Relaxed point defects in Li4Ta3NbO12 (R3)

Each is one defect in a periodic cell, named by the atoms that it adds and removes. Nearby atoms may have rearranged, and its site needn't be the most stable one. Unless it was free, the lattice is the bulk crystal's, which may come from another functional.

W in place of one Ta atom (Li16Nb4O48Ta11W, charge -3, atomic moments summing to 3.7 μB), loosely relaxed in r2SCAN:
80
Lattice="-10.2727 0 0 -5.1364 -8.8964 0 -5.1364 -2.9655 9.2128" pbc="T T T"
O -12.189 -8.871 0.585
O -7.036 -8.874 0.585
O -14.436 -7.289 0.614
O -9.309 -7.284 0.622
O -11.92 -6.095 0.621
O -6.789 -6.105 0.61
O -9.586 -4.436 0.607
O -4.49 -4.441 0.587
O -11.859 -2.817 0.597
O -6.717 -2.817 0.608
O -9.359 -1.661 0.615
O -4.219 -1.643 0.629
Ta -10.269 -5.931 1.606
Ta -5.116 -5.946 1.586
Ta -7.697 -1.497 1.575
Ta -2.565 -1.48 1.586
Li -12.816 -7.398 2.243
Li -7.711 -7.396 2.241
Li -10.275 -2.973 2.254
Li -5.125 -2.962 2.255
O -13.756 -9.083 2.895
O -8.604 -9.08 2.895
O -10.93 -7.378 2.905
O -5.808 -7.38 2.901
O -13.836 -5.789 2.878
O -8.699 -5.779 2.91
O -6.054 -4.652 2.894
O -11.185 -4.648 2.908
O -8.374 -2.914 2.889
O -3.216 -2.919 2.882
O -11.26 -1.321 2.894
O -6.144 -1.32 2.883
Ta -15.386 -8.894 3.887
Ta -10.247 -8.923 3.901
Ta -12.871 -4.447 3.914
Ta -7.684 -4.416 3.9
Li -10.279 -5.929 4.522
Li -2.574 -1.505 4.543
Li -5.135 -5.916 4.558
Li -7.689 -1.491 4.569
O -9.635 -10.325 5.13
O -14.388 -4.314 5.148
O -14.769 -10.331 5.183
O -16.99 -8.752 5.192
O -11.849 -8.748 5.191
O -14.505 -7.602 5.188
O -9.36 -7.602 5.195
O -12.192 -5.897 5.169
O -7.061 -5.899 5.19
O -9.285 -4.308 5.19
O -11.921 -3.156 5.175
O -6.813 -3.185 5.158
Ta -12.827 -7.421 6.201
Ta -7.7 -7.432 6.18
Ta -10.266 -2.989 6.206
W -5.132 -2.965 6.245
Li -15.394 -8.888 6.841
Li -10.28 -8.9 6.828
Li -12.861 -4.432 6.805
Li -7.666 -4.416 6.806
O -11.27 -7.264 7.436
O -5.727 -4.436 7.436
O -13.838 -2.735 7.433
O -11.241 -10.592 7.454
O -16.29 -10.548 7.476
O -13.534 -8.802 7.488
O -8.397 -8.816 7.495
O -16.425 -7.298 7.483
O -13.72 -6.108 7.495
O -8.581 -6.1 7.487
O -10.974 -4.353 7.481
O -8.707 -2.823 7.464
Nb -17.951 -10.377 8.475
Nb -12.833 -10.351 8.497
Nb -15.409 -5.946 8.484
Nb -10.228 -5.916 8.478
Li -12.832 -7.405 9.15
Li -7.7 -7.426 9.173
Li -10.261 -2.961 9.165
Li -5.139 -2.968 9.184

Hf in place of one Nb atom (HfLi16Nb3O48Ta12, charge +1), loosely relaxed in r2SCAN:
80
Lattice="-10.2727 0 0 -5.1364 -8.8964 0 -5.1364 -2.9655 9.2128" pbc="T T T"
Li -10.294 -8.77 0.002
Li -7.609 -4.436 0.065
O -4.713 -4.623 0.234
O -7.046 -8.882 0.586
O -12.166 -8.81 0.64
O -14.444 -7.312 0.597
O -9.302 -7.246 0.586
O -11.941 -6.097 0.599
O -9.586 -4.389 0.624
O -11.843 -2.824 0.565
O -9.35 -1.662 0.607
O -6.872 -6.219 0.69
O -6.677 -2.747 0.656
O -4.227 -1.602 0.659
Ta -10.293 -5.922 1.54
Ta -2.535 -1.492 1.55
Ta -5.228 -6.129 1.643
Ta -7.711 -1.448 1.564
Li -12.829 -7.411 2.189
Li -7.789 -7.42 2.214
Li -10.234 -3.002 2.2
Li -5.233 -2.888 2.33
O -13.877 -5.729 2.805
O -6.059 -4.651 2.85
O -3.268 -2.951 2.841
O -13.799 -9.06 2.919
O -8.619 -9.115 2.931
O -5.864 -7.429 2.904
O -10.914 -7.344 2.908
O -8.722 -5.764 2.901
O -11.2 -4.643 2.889
O -8.351 -2.891 2.908
O -11.279 -1.397 2.899
O -6.189 -1.271 2.987
Ta -12.843 -4.422 3.82
Ta -7.717 -4.442 3.82
Ta -15.455 -9 3.877
Ta -10.259 -8.859 3.872
Li -10.284 -5.907 4.497
Li -5.187 -5.839 4.521
Li -7.666 -1.47 4.543
Li -7.746 -10.324 4.589
O -14.562 -7.519 5.111
O -11.92 -3.116 5.103
O -14.741 -10.277 5.233
O -9.626 -10.307 5.225
O -16.963 -8.721 5.21
O -9.353 -7.576 5.212
O -12.198 -5.887 5.198
O -7.03 -5.854 5.159
O -14.386 -4.296 5.188
O -9.269 -4.261 5.172
O -6.772 -3.172 5.187
O -11.798 -8.659 5.303
Ta -13.007 -7.394 6.056
Ta -10.308 -2.985 6.137
Ta -5.133 -2.968 6.134
Ta -7.716 -7.336 6.155
Li -12.879 -4.451 6.788
Li -7.657 -4.429 6.802
Li -10.197 -8.978 6.878
Li -15.479 -8.938 6.871
O -11.045 -4.347 7.366
O -16.311 -10.578 7.495
O -11.185 -10.617 7.499
O -13.418 -8.795 7.475
O -8.289 -8.833 7.485
O -16.34 -7.263 7.474
O -13.606 -6.171 7.536
O -8.516 -6.084 7.474
O -5.727 -4.414 7.484
O -13.832 -2.821 7.474
O -8.735 -2.828 7.502
O -10.753 -7.645 8.231
Nb -17.977 -10.392 8.432
Nb -12.846 -10.386 8.433
Nb -15.357 -5.948 8.452
Hf -10.202 -5.684 8.487
Li -7.67 -7.433 9.02
Li -5.143 -2.999 9.106

Hf in place of one Nb atom (HfLi16Nb3O48Ta12, charge +3), loosely relaxed in r2SCAN:
80
Lattice="-10.2727 0 0 -5.1364 -8.8964 0 -5.1364 -2.9655 9.2128" pbc="T T T"
Li -7.854 -4.272 0.047
Li -10.297 -8.659 0.064
O -6.519 -5.723 0.305
O -4.532 -4.556 0.422
O -11.896 -2.769 0.513
O -12.171 -8.835 0.632
O -7.035 -8.763 0.613
O -14.422 -7.28 0.608
O -9.125 -7.117 0.581
O -11.89 -6.139 0.581
O -9.661 -4.328 0.635
O -6.715 -2.794 0.616
O -9.365 -1.654 0.577
O -4.218 -1.467 0.592
Ta -10.286 -5.885 1.549
Ta -2.519 -1.435 1.535
Ta -7.741 -1.462 1.551
Ta -5.031 -6.149 1.846
Li -12.731 -7.485 2.162
Li -10.24 -2.991 2.171
Li -7.874 -7.487 2.335
Li -5.238 -2.938 2.493
O -5.925 -7.453 2.839
O -3.263 -2.986 2.763
O -8.632 -9.158 2.934
O -13.817 -9.074 2.894
O -10.877 -7.364 2.855
O -13.779 -5.823 2.878
O -8.694 -5.775 2.883
O -6.031 -4.715 2.895
O -11.184 -4.647 2.901
O -8.357 -2.911 2.882
O -11.29 -1.393 2.871
O -6.205 -1.301 2.956
Ta -7.728 -4.443 3.823
Ta -15.449 -9.039 3.897
Ta -10.299 -8.884 3.852
Ta -12.803 -4.354 3.857
Li -10.287 -5.933 4.54
Li -7.679 -1.487 4.525
Li -7.783 -10.277 4.571
Li -5.245 -5.805 4.714
O -14.604 -7.507 5.066
O -11.945 -3.079 5.099
O -14.758 -10.295 5.215
O -9.645 -10.314 5.211
O -16.98 -8.721 5.179
O -9.387 -7.62 5.2
O -12.202 -5.869 5.214
O -7.09 -5.849 5.207
O -14.389 -4.286 5.161
O -9.282 -4.259 5.154
O -6.77 -3.169 5.155
O -11.83 -8.659 5.254
Ta -13.045 -7.393 6.003
Ta -7.758 -7.373 6.149
Ta -10.328 -3.006 6.136
Ta -5.145 -2.974 6.12
Li -10.14 -9.071 6.734
Li -12.889 -4.491 6.838
Li -7.7 -4.519 6.762
Li -15.508 -8.93 6.91
O -13.406 -8.8 7.431
O -11.022 -4.373 7.351
O -8.694 -2.844 7.439
O -16.278 -10.607 7.518
O -11.157 -10.593 7.488
O -8.303 -8.873 7.47
O -16.394 -7.254 7.475
O -13.651 -6.201 7.522
O -8.66 -6.184 7.468
O -5.78 -4.4 7.451
O -13.837 -2.844 7.472
Nb -12.864 -10.429 8.338
Nb -17.984 -10.418 8.424
Nb -15.416 -5.918 8.425
Hf -10.223 -5.641 8.589
O -10.667 -8.023 8.653
Li -17.889 -7.454 9.007
Li -5.132 -2.954 9.125

Hf in place of one Nb atom (HfLi16Nb3O48Ta12, charge +2, atomic moments summing to 0.9 μB), loosely relaxed in r2SCAN:
80
Lattice="-10.2727 0 0 -5.1364 -8.8964 0 -5.1364 -2.9655 9.2128" pbc="T T T"
Li -10.296 -8.71 0.002
Li -7.746 -4.443 0.14
O -4.577 -4.565 0.334
O -11.859 -2.793 0.55
O -12.17 -8.833 0.623
O -7.035 -8.84 0.609
O -14.449 -7.297 0.597
O -9.275 -7.216 0.585
O -11.943 -6.118 0.596
O -6.83 -6.133 0.642
O -9.638 -4.375 0.628
O -6.679 -2.797 0.614
O -9.343 -1.669 0.588
O -4.218 -1.508 0.648
Ta -10.311 -5.921 1.546
Ta -7.71 -1.467 1.551
Ta -2.514 -1.472 1.56
Ta -5.243 -6.201 1.712
Li -12.825 -7.422 2.181
Li -7.84 -7.435 2.207
Li -10.244 -3.014 2.187
Li -5.229 -2.915 2.422
O -13.89 -5.756 2.827
O -3.273 -2.954 2.811
O -13.809 -9.082 2.896
O -8.621 -9.118 2.938
O -5.905 -7.47 2.913
O -10.925 -7.353 2.897
O -8.731 -5.772 2.897
O -11.209 -4.65 2.891
O -6.059 -4.676 2.85
O -8.347 -2.907 2.885
O -11.276 -1.408 2.9
O -6.189 -1.288 2.961
Ta -7.727 -4.452 3.819
Ta -12.86 -4.426 3.808
Ta -15.432 -9.046 3.904
Ta -10.273 -8.866 3.86
Li -10.294 -5.913 4.508
Li -7.654 -1.486 4.543
Li -7.765 -10.33 4.586
Li -5.196 -5.828 4.57
O -14.584 -7.527 5.094
O -11.931 -3.119 5.098
O -14.726 -10.286 5.235
O -9.645 -10.315 5.217
O -16.969 -8.735 5.208
O -9.369 -7.592 5.211
O -12.206 -5.882 5.197
O -7.047 -5.862 5.168
O -14.393 -4.293 5.179
O -9.273 -4.262 5.167
O -6.779 -3.181 5.175
O -11.807 -8.665 5.291
Ta -13.026 -7.396 6.026
Ta -7.726 -7.359 6.141
Ta -10.322 -2.991 6.124
Ta -5.147 -2.979 6.127
Li -10.17 -9.074 6.774
Li -12.883 -4.454 6.777
Li -7.68 -4.444 6.781
Li -15.479 -8.931 6.899
O -11.046 -4.331 7.361
O -16.314 -10.578 7.491
O -11.179 -10.613 7.494
O -13.383 -8.768 7.484
O -8.306 -8.846 7.475
O -16.368 -7.258 7.482
O -13.625 -6.175 7.52
O -8.575 -6.119 7.473
O -5.756 -4.41 7.474
O -13.845 -2.828 7.477
O -8.731 -2.814 7.493
Nb -17.985 -10.402 8.429
Nb -12.841 -10.386 8.426
O -10.466 -7.746 8.395
Nb -15.364 -5.933 8.437
Hf -10.194 -5.599 8.529
Li -17.825 -7.427 9.001
Li -5.141 -2.992 9.097

Hf in place of one Nb atom (HfLi44Nb10O132Ta33, charge -1), loosely relaxed in r2SCAN:
220
Lattice="10.2727 -8.8964 0 -10.2727 -2.9655 9.2128 -2.5682 -10.3792 -9.2128" pbc="T T T"
O 3.223 -14.781 -8.596
O 0.992 -13.192 -8.592
Ta 2.569 -16.314 -7.661
Ta 0.011 -11.86 -7.649
Li 5.136 -17.796 -6.993
Li 2.566 -13.34 -6.992
O 4.22 -19.482 -6.293
O 1.913 -17.739 -6.288
O 4.135 -16.152 -6.296
O 1.651 -15.026 -6.29
O 6.797 -15.026 -6.288
O -0.651 -13.295 -6.295
O 4.49 -13.297 -6.302
O -3.565 -11.715 -6.287
O 1.564 -11.697 -6.291
O -0.917 -10.578 -6.297
O -3.213 -8.846 -6.295
Ta 2.569 -19.272 -5.361
Ta 0.002 -14.826 -5.36
Ta 5.141 -14.827 -5.361
Ta -2.567 -10.38 -5.361
Ta 2.584 -10.36 -5.347
Li 2.566 -16.31 -4.686
Li -5.139 -11.87 -4.688
Li 0.005 -11.861 -4.684
Li 5.135 -11.869 -4.693
Li -2.564 -7.413 -4.684
O 1.003 -19.122 -4
O 3.486 -17.993 -4
O 0.649 -16.261 -4.001
O 5.788 -16.262 -4.003
O -1.567 -14.674 -3.998
O 3.573 -14.677 -4
O -4.219 -13.543 -3.995
O 0.914 -13.55 -3.995
O 6.053 -13.548 -3.999
O -7.054 -11.806 -3.999
O -1.913 -11.809 -3.997
O 3.217 -11.825 -4.011
O -4.135 -10.226 -3.999
O 0.998 -10.225 -3.997
O -1.655 -9.099 -3.997
O 3.48 -9.122 -3.997
O 0.651 -7.363 -4.001
O -1.563 -5.775 -3.997
Ta -0.001 -17.793 -3.063
Ta -7.706 -13.34 -3.063
Ta -2.567 -13.342 -3.064
Ta 2.572 -13.347 -3.063
Ta 7.707 -13.339 -3.061
Ta -5.135 -8.895 -3.061
Ta -0.001 -8.894 -3.062
Ta 5.187 -8.897 -3.05
Li -5.128 -14.832 -2.396
Li 0 -14.829 -2.386
Li 5.137 -14.828 -2.385
Li -7.704 -10.379 -2.386
Li -2.567 -10.378 -2.385
Li 2.568 -10.372 -2.395
Li 7.691 -10.368 -2.364
Li -0.001 -5.929 -2.382
O -0.656 -19.219 -1.71
O 1.567 -17.652 -1.708
O -3.554 -17.644 -1.725
O -6.041 -16.478 -1.71
O -0.897 -16.508 -1.706
O 4.233 -16.509 -1.706
O -8.371 -14.763 -1.706
O -3.223 -14.764 -1.704
O 1.904 -14.773 -1.707
O -6.133 -13.204 -1.707
O -0.999 -13.202 -1.705
O 4.129 -13.212 -1.703
O -8.598 -12.054 -1.699
O -3.469 -12.057 -1.703
O 1.667 -12.058 -1.708
O 6.799 -12.063 -1.708
O -5.796 -10.321 -1.707
O -0.661 -10.321 -1.705
O 4.45 -10.34 -1.713
O -3.573 -8.755 -1.705
O 1.557 -8.754 -1.704
O 6.654 -8.807 -1.73
O -0.908 -7.61 -1.705
O 4.218 -7.602 -1.726
O -3.231 -5.874 -1.708
O 1.904 -5.871 -1.708
O -1.005 -4.308 -1.704
Nb -7.696 -16.306 -0.769
Nb -2.569 -16.316 -0.77
Nb 2.567 -16.309 -0.762
Nb -10.274 -11.87 -0.768
Nb -5.136 -11.861 -0.764
Nb 0.002 -11.86 -0.765
Nb 5.13 -11.854 -0.766
Nb -2.574 -7.407 -0.76
Nb 2.574 -7.41 -0.769
Nb 0.002 -2.958 -0.764
Li -5.15 -17.802 -0.06
Li 5.155 -8.908 -0.061
Li 0.001 -17.797 -0.044
Li -7.705 -13.345 -0.04
Li -2.566 -13.348 -0.043
Li 2.569 -13.346 -0.042
Li -5.137 -8.894 -0.041
Li 0.001 -8.894 -0.043
Li -2.572 -4.448 -0.04
Li 2.568 -4.445 -0.042
O -1.57 -20.607 0.618
O -4.217 -19.439 0.639
O -1.901 -17.746 0.617
O -4.147 -16.164 0.608
O 0.991 -16.163 0.616
O -6.788 -15.015 0.618
O -1.649 -15.017 0.616
O 3.479 -15.018 0.613
O -9.609 -13.298 0.62
O -4.474 -13.304 0.612
O 0.662 -13.302 0.613
O -6.711 -11.713 0.617
O -1.576 -11.713 0.613
O 3.558 -11.716 0.618
O -9.353 -10.567 0.618
O -4.22 -10.568 0.614
O 0.918 -10.568 0.614
O 6.052 -10.581 0.621
O -7.044 -8.854 0.612
O -1.908 -8.854 0.611
O 3.233 -8.855 0.606
O 8.385 -8.876 0.638
O -4.148 -7.26 0.616
O 0.99 -7.265 0.618
O 6.103 -7.278 0.638
O -1.652 -6.121 0.617
O 3.478 -6.118 0.619
O -4.48 -4.409 0.614
O 0.664 -4.408 0.618
O -1.572 -2.828 0.62
O 0.924 -1.673 0.617
Ta -2.571 -19.273 1.552
Ta -5.133 -14.829 1.553
Ta -0.003 -14.826 1.555
Ta -7.707 -10.377 1.556
Ta -2.568 -10.377 1.551
Ta 2.571 -10.374 1.553
Ta -5.145 -5.92 1.561
Ta 0.004 -5.929 1.555
Ta -2.563 -1.492 1.56
Li -2.562 -16.313 2.211
Li -10.272 -11.859 2.217
Li -5.136 -11.863 2.218
Li 0.003 -11.863 2.217
Li 5.143 -11.87 2.227
Li -7.708 -7.412 2.214
Li -2.569 -7.412 2.218
Li 2.57 -7.408 2.213
Li 0.001 -2.97 2.218
O -0.648 -16.261 2.912
O -3.564 -14.68 2.899
O 1.563 -14.674 2.913
O -6.051 -13.552 2.907
O -0.914 -13.55 2.907
O -8.354 -11.808 2.914
O -3.216 -11.815 2.902
O 1.921 -11.809 2.906
O -11.269 -10.222 2.923
O -6.141 -10.226 2.909
O -1 -10.224 2.903
O 4.136 -10.222 2.912
O -8.62 -9.096 2.914
O -3.484 -9.101 2.905
O 1.658 -9.091 2.9
O -5.796 -7.37 2.899
O -0.649 -7.365 2.906
O -3.574 -5.778 2.909
O 1.567 -5.775 2.915
O -6.062 -4.658 2.918
O -0.911 -4.656 2.918
O -3.21 -2.925 2.927
Ta -2.571 -13.346 3.848
Ta -5.139 -8.892 3.846
Ta 0.003 -8.895 3.845
Ta 2.543 -13.338 3.865
Ta -10.272 -8.894 3.853
Ta -2.562 -4.469 3.865
Li 0.007 -14.815 4.539
Li -7.694 -10.392 4.54
Li -2.568 -10.381 4.52
Li 2.573 -10.378 4.519
Li -5.143 -5.925 4.519
Li -0.016 -5.934 4.538
O -1.917 -14.783 5.2
O -4.139 -13.208 5.178
O 1.021 -13.185 5.215
O -1.651 -12.068 5.189
O -4.487 -10.332 5.186
O 0.667 -10.327 5.177
O -6.703 -8.743 5.207
O -1.564 -8.742 5.188
O -9.357 -7.616 5.213
O -4.233 -7.604 5.181
O 0.919 -7.616 5.204
O -7.051 -5.883 5.211
O -1.932 -5.87 5.217
O -4.141 -4.288 5.209
O -6.782 -3.161 5.204
Ta -7.702 -7.413 6.15
Ta -0.023 -11.818 6.163
Ta -2.594 -7.456 6.161
Li -5.116 -8.889 6.835
Li -0.001 -8.916 6.835
Li -7.71 -4.454 6.819
O -0.658 -13.304 7.491
O -0.835 -10.594 7.482
O -3.245 -8.777 7.48
O -6.139 -7.269 7.506
O -8.604 -6.133 7.51
O -8.679 -2.838 7.502
Hf -2.565 -10.383 8.48
Li 0.001 -11.855 9.153

Ge in place of one Nb atom (GeLi16Nb3O48Ta12, charge -1), loosely relaxed in r2SCAN:
80
Lattice="-10.2727 0 0 -5.1364 -8.8964 0 -5.1364 -2.9655 9.2128" pbc="T T T"
O -4.548 -4.372 0.535
O -6.642 -2.769 0.537
O -4.21 -1.754 0.531
O -7.054 -8.857 0.613
O -12.182 -8.835 0.636
O -14.419 -7.256 0.607
O -9.302 -7.275 0.596
O -11.925 -6.097 0.6
O -6.796 -6.134 0.629
O -9.588 -4.41 0.605
O -11.837 -2.817 0.623
O -9.346 -1.676 0.609
Ta -10.276 -5.93 1.543
Ta -5.133 -5.9 1.535
Ta -7.682 -1.499 1.533
Ta -2.599 -1.497 1.535
Li -5.142 -2.968 2.133
Li -12.863 -7.435 2.229
Li -7.671 -7.426 2.225
Li -10.276 -2.934 2.229
O -13.764 -9.136 2.917
O -8.649 -9.102 2.874
O -10.926 -7.364 2.909
O -5.754 -7.354 2.918
O -13.834 -5.753 2.876
O -8.697 -5.782 2.903
O -11.191 -4.64 2.902
O -6.048 -4.644 2.898
O -8.334 -2.934 2.879
O -3.228 -2.913 2.903
O -11.304 -1.308 2.918
O -6.135 -1.337 2.905
Ta -15.41 -8.897 3.899
Ta -10.281 -8.904 3.852
Ta -7.7 -4.454 3.851
Ta -12.841 -4.44 3.851
Li -7.674 -10.352 4.537
Li -15.398 -5.968 4.538
Li -10.274 -5.932 4.529
Li -7.745 -1.468 4.535
O -14.793 -10.362 5.227
O -9.611 -10.335 5.2
O -16.985 -8.699 5.225
O -11.816 -8.742 5.225
O -14.448 -7.633 5.224
O -9.357 -7.617 5.184
O -12.192 -5.876 5.184
O -7.055 -5.858 5.229
O -14.42 -4.295 5.192
O -9.268 -4.295 5.178
O -11.939 -3.184 5.223
O -6.785 -3.154 5.196
Ta -5.141 -2.966 6.144
Ta -12.768 -7.389 6.201
Ta -7.761 -7.36 6.197
Ta -10.289 -3.042 6.201
Li -15.407 -8.898 6.79
Li -10.289 -8.833 6.881
Li -12.78 -4.461 6.881
Li -7.745 -4.492 6.894
O -16.316 -10.595 7.512
O -11.173 -10.567 7.502
O -8.373 -8.861 7.492
O -13.49 -8.828 7.518
O -16.425 -7.267 7.515
O -11.274 -7.196 7.535
O -8.683 -6.163 7.527
O -13.765 -6.102 7.48
O -10.869 -4.437 7.527
O -5.802 -4.384 7.511
O -13.841 -2.834 7.505
O -8.679 -2.823 7.486
Nb -17.98 -10.38 8.446
Nb -12.843 -10.38 8.446
Nb -15.409 -5.937 8.448
Ge -10.273 -5.928 8.491
Li -12.762 -7.387 9.141
Li -7.769 -7.361 9.133
Li -10.289 -3.037 9.142
Li -5.139 -2.965 9.187

Ge in place of one Nb atom (GeLi16Nb3O48Ta12, charge +1, atomic moments summing to 1.7 μB), loosely relaxed in r2SCAN:
80
Lattice="-10.2727 0 0 -5.1364 -8.8964 0 -5.1364 -2.9655 9.2128" pbc="T T T"
O -12.176 -8.86 0.622
O -7.052 -8.852 0.605
O -14.416 -7.256 0.598
O -9.275 -7.249 0.585
O -11.917 -6.133 0.59
O -6.777 -6.113 0.616
O -9.624 -4.399 0.595
O -4.507 -4.367 0.565
O -11.863 -2.809 0.61
O -6.662 -2.808 0.573
O -9.347 -1.678 0.6
O -4.234 -1.717 0.565
Ta -10.277 -5.929 1.537
Ta -5.134 -5.906 1.544
Ta -7.687 -1.495 1.544
Ta -2.592 -1.495 1.547
Li -12.83 -7.419 2.215
Li -7.703 -7.405 2.219
Li -10.277 -2.97 2.222
Li -5.142 -2.963 2.27
O -13.755 -9.115 2.893
O -8.639 -9.097 2.875
O -10.916 -7.36 2.903
O -5.773 -7.356 2.893
O -13.834 -5.76 2.875
O -8.706 -5.776 2.898
O -6.053 -4.656 2.907
O -11.192 -4.649 2.895
O -8.34 -2.927 2.883
O -3.211 -2.909 2.912
O -11.288 -1.324 2.891
O -6.139 -1.328 2.91
Ta -15.408 -8.898 3.811
Ta -10.279 -8.892 3.853
Ta -12.831 -4.451 3.855
Ta -7.711 -4.459 3.853
Li -10.273 -5.934 4.504
Li -5.149 -5.926 4.544
Li -7.698 -1.475 4.538
Li -2.566 -1.498 4.544
O -14.761 -10.326 5.199
O -9.616 -10.327 5.198
O -16.971 -8.748 5.194
O -11.829 -8.722 5.221
O -14.498 -7.623 5.198
O -9.356 -7.604 5.197
O -12.185 -5.885 5.195
O -7.073 -5.877 5.233
O -14.415 -4.291 5.187
O -9.279 -4.299 5.191
O -11.915 -3.189 5.228
O -6.788 -3.162 5.194
Ta -12.865 -7.396 6.13
Ta -7.71 -7.445 6.125
Ta -10.244 -2.957 6.131
Ta -5.142 -2.963 6.13
Li -15.408 -8.901 6.848
Li -12.825 -4.469 6.849
Li -7.729 -4.453 6.849
Li -10.26 -8.871 6.851
O -16.308 -10.683 7.52
O -11.159 -10.566 7.499
O -8.348 -8.86 7.488
O -13.404 -8.775 7.529
O -16.509 -7.225 7.523
O -11.176 -7.134 7.525
O -13.783 -6.126 7.472
O -8.771 -6.104 7.528
O -10.873 -4.548 7.526
O -5.809 -4.371 7.508
O -13.846 -2.847 7.501
O -8.694 -2.801 7.483
Nb -18.002 -10.4 8.449
Nb -12.813 -10.394 8.455
Nb -15.417 -5.905 8.454
Ge -10.273 -5.928 8.701
Li -5.136 -2.965 9.149
Li -15.401 -11.842 9.196
Li -12.854 -7.413 9.198
Li -7.704 -7.432 9.184

Ge in place of one Nb atom (GeLi16Nb3O48Ta12, charge +3), loosely relaxed in r2SCAN:
80
Lattice="-10.2727 0 0 -5.1364 -8.8964 0 -5.1364 -2.9655 9.2128" pbc="T T T"
Li -7.773 -4.565 0.161
O -4.063 -1.844 0.399
O -12.182 -8.867 0.612
O -7.036 -8.873 0.615
O -14.438 -7.252 0.641
O -9.256 -7.273 0.619
O -11.913 -6.152 0.637
O -6.732 -6.102 0.585
O -9.615 -4.416 0.631
O -11.774 -2.841 0.598
O -9.323 -1.681 0.624
O -6.678 -2.893 0.657
Ta -10.263 -5.949 1.574
Ta -2.356 -1.514 1.632
Ta -7.738 -1.422 1.619
Ta -5.285 -6.247 1.801
Li -7.89 -7.52 2.198
Li -12.8 -7.365 2.209
Li -10.193 -3.062 2.209
Li -5.194 -2.96 2.436
O -8.681 -9.201 2.797
O -13.892 -5.74 2.799
O -3.238 -2.958 2.82
O -13.781 -9.081 2.91
O -5.961 -7.539 2.94
O -10.907 -7.372 2.923
O -8.692 -5.81 2.913
O -11.188 -4.669 2.902
O -6.055 -4.707 2.883
O -8.316 -2.936 2.915
O -6.161 -1.346 2.928
O -11.218 -1.402 2.957
Ta -10.269 -8.91 3.846
Ta -12.846 -4.458 3.809
Ta -7.716 -4.483 3.865
Ta -15.339 -9.006 4.024
Li -10.294 -5.966 4.543
Li -7.627 -1.555 4.572
Li -2.595 -1.522 4.611
Li -15.439 -5.864 4.878
O -12.245 -5.917 5.148
O -14.721 -10.371 5.234
O -9.609 -10.312 5.206
O -16.988 -8.79 5.24
O -11.855 -8.766 5.182
O -9.327 -7.652 5.199
O -14.533 -7.6 5.19
O -14.385 -4.267 5.196
O -9.302 -4.299 5.182
O -11.928 -3.174 5.156
O -6.782 -3.209 5.215
O -7.1 -5.88 5.284
Ta -12.835 -7.453 6.121
Ta -5.132 -2.94 6.14
Ta -7.704 -7.469 6.169
Ta -10.306 -3.035 6.162
Li -12.951 -4.354 6.694
Li -10.235 -8.899 6.888
Li -7.62 -4.309 6.856
Li -15.413 -8.923 7.035
O -11.234 -7.326 7.424
O -16.357 -10.58 7.49
O -11.201 -10.593 7.483
O -13.509 -8.836 7.499
O -16.366 -7.261 7.501
O -13.612 -6.102 7.54
O -8.546 -5.873 7.498
O -5.718 -4.397 7.499
O -11.115 -4.333 7.492
O -13.862 -2.763 7.5
O -8.76 -2.814 7.512
O -8.365 -8.703 7.633
Ge -11.073 -5.85 8.298
Nb -12.849 -10.383 8.438
Nb -15.33 -5.934 8.431
Nb -17.988 -10.363 8.475
O -9.199 -6.05 8.814
Li -17.714 -7.459 9.124
Li -5.122 -2.98 9.087
Li -10.281 -2.925 9.081

Ge in place of one Nb atom (GeLi16Nb3O48Ta12, atomic moments summing to 0.8 μB), loosely relaxed in r2SCAN:
80
Lattice="-10.2727 0 0 -5.1364 -8.8964 0 -5.1364 -2.9655 9.2128" pbc="T T T"
O -4.553 -4.354 0.547
O -6.657 -2.78 0.541
O -4.211 -1.725 0.549
O -7.044 -8.853 0.615
O -12.184 -8.838 0.632
O -9.293 -7.258 0.587
O -14.418 -7.245 0.607
O -11.929 -6.103 0.605
O -6.79 -6.125 0.64
O -9.609 -4.405 0.606
O -11.848 -2.813 0.614
O -9.342 -1.677 0.605
Ta -10.282 -5.935 1.545
Ta -5.125 -5.891 1.537
Ta -7.681 -1.488 1.539
Ta -2.593 -1.496 1.545
Li -12.855 -7.42 2.216
Li -7.671 -7.407 2.241
Li -10.271 -2.961 2.231
Li -5.141 -2.975 2.198
O -13.754 -9.126 2.91
O -8.643 -9.1 2.874
O -10.924 -7.366 2.904
O -5.749 -7.361 2.918
O -8.703 -5.777 2.903
O -13.833 -5.749 2.88
O -11.191 -4.644 2.904
O -6.05 -4.648 2.911
O -8.333 -2.928 2.879
O -3.219 -2.909 2.905
O -11.294 -1.325 2.902
O -6.132 -1.337 2.901
Ta -15.404 -8.922 3.855
Ta -10.28 -8.9 3.853
Ta -7.709 -4.452 3.854
Ta -12.835 -4.44 3.859
Li -10.264 -5.926 4.532
Li -5.151 -5.946 4.521
Li -2.554 -1.482 4.547
Li -7.739 -1.483 4.567
O -14.796 -10.344 5.232
O -9.617 -10.335 5.196
O -16.982 -8.722 5.208
O -11.825 -8.727 5.224
O -14.478 -7.625 5.214
O -9.353 -7.613 5.179
O -12.177 -5.879 5.194
O -7.07 -5.869 5.237
O -14.419 -4.297 5.192
O -9.268 -4.288 5.186
O -11.937 -3.182 5.229
O -6.786 -3.163 5.205
Ta -12.841 -7.391 6.144
Ta -5.137 -2.967 6.141
Ta -7.733 -7.418 6.153
Ta -10.291 -3.036 6.203
Li -15.398 -8.916 6.805
Li -7.742 -4.474 6.827
Li -10.272 -8.866 6.892
Li -12.784 -4.458 6.907
O -16.314 -10.584 7.515
O -11.16 -10.57 7.507
O -8.367 -8.854 7.49
O -13.405 -8.778 7.54
O -16.469 -7.239 7.518
O -11.183 -7.161 7.516
O -8.755 -6.156 7.518
O -13.758 -6.12 7.484
O -5.802 -4.382 7.512
O -13.84 -2.835 7.506
O -8.675 -2.796 7.484
O -10.867 -4.415 7.55
Nb -17.982 -10.377 8.447
Nb -12.817 -10.396 8.465
Nb -15.413 -5.921 8.458
Ge -10.283 -5.863 8.586
Li -10.292 -2.998 9.144
Li -12.826 -7.413 9.208
Li -7.758 -7.394 9.15
Li -5.122 -2.956 9.173
